Relaxed surfaces of Al2O3 (R-3c)

Miller indices refer to the conventional cell with roughly a = 4.8 Å, c = 13.0 Å. A slab's termination, or an adsorbate's site, needn't be the most stable one. Unless it was free, the lattice is the bulk crystal's, which may come from another functional.

A (0001) slab (20 Al and 30 O atoms), relaxed in r2SCAN+rVV10 with the first 20 atoms held:
50
Lattice="4.7527 0 0 -2.3764 4.116 0 0 0 35.0577" pbc="T T F"
Al 0 0 13.446
O 1.648 0.111 14.286
O 3.833 1.372 14.286
O 1.648 2.633 14.286
Al 0 2.744 15.125
Al 2.376 1.372 15.608
O 0.728 1.483 16.448
O -1.456 2.744 16.448
O 0.728 4.005 16.448
Al 0 0 17.287
Al 0 2.744 17.77
O 1.456 0 18.61
O -0.728 1.261 18.61
O 1.648 2.855 18.61
Al 2.376 1.372 19.449
Al 0 0 19.932
O 3.104 0.111 20.772
O 0.92 1.372 20.772
O 3.104 2.633 20.772
Al 0 2.744 21.612
Al 0 0 7.65
O 3.073 0.04 7.797
O 0.874 1.435 7.797
O 3.182 2.641 7.797
Al 0 2.744 8.672
Al 2.376 1.372 8.937
O -0.737 1.462 9.943
O 1.479 2.746 9.943
O -0.741 4.023 9.943
Al 0 0 10.823
Al 0 2.744 11.271
O 0.725 1.265 12.122
O -1.643 2.856 12.122
O 0.919 4.111 12.122
Al 2.376 1.372 12.958
Al 2.376 1.372 22.1
O -0.725 1.479 22.935
O 1.458 2.749 22.935
O -0.733 4.004 22.935
Al 0 0 23.787
Al 0 2.744 24.235
O 0.737 1.282 25.115
O -1.635 2.837 25.115
O 0.898 4.114 25.115
Al 2.376 1.372 26.121
Al 0 0 26.386
O 1.571 0.103 27.261
O 3.878 1.309 27.261
O 1.68 2.704 27.261
Al 0 2.744 27.407

A (01-12) slab (20 Al and 30 O atoms), relaxed in r2SCAN+rVV10 with the first 18 atoms held:
50
Lattice="4.7527 0 0 0 5.1213 0 0 0 29.9508" pbc="T T F"
Al 2.376 2.005 12.209
Al 0 4.565 12.209
O 1.648 0.212 12.565
O 0.728 2.773 12.565
O 3.104 1.919 13.911
O 4.025 4.48 13.911
Al 2.376 0.127 14.267
Al 0 2.687 14.267
O 0.92 1.243 14.975
O 1.456 3.804 14.975
Al 2.376 2.36 15.684
Al 0 4.921 15.684
O 3.104 0.568 16.04
O 4.025 3.128 16.04
O 1.648 2.274 17.386
O 0.728 4.835 17.386
Al 2.376 0.482 17.742
Al 0 3.043 17.742
O 3.143 1.107 7.004
O 3.987 3.667 7.004
Al 4.619 2 7.409
Al 2.51 4.561 7.409
O 0.93 0.525 7.922
O 1.446 3.085 7.922
Al 2.36 1.644 8.689
Al 0.016 4.205 8.689
O 4.019 2.382 9.14
O 3.11 4.943 9.14
O 1.643 1.561 10.412
O 0.734 4.121 10.412
Al 0 2.329 10.805
Al 2.376 4.89 10.805
O 3.831 0.887 11.517
O 3.298 3.448 11.517
O 3.831 1.6 18.434
O 3.298 4.16 18.434
Al 0 0.158 19.146
Al 2.376 2.718 19.146
O 1.643 0.926 19.539
O 0.734 3.487 19.539
O 4.019 0.104 20.811
O 3.11 2.665 20.811
Al 2.36 0.843 21.262
Al 0.016 3.403 21.262
O 0.93 1.962 22.029
O 1.446 4.523 22.029
Al 4.619 0.487 22.542
Al 2.51 3.048 22.542
O 3.143 1.38 22.947
O 3.987 3.941 22.947
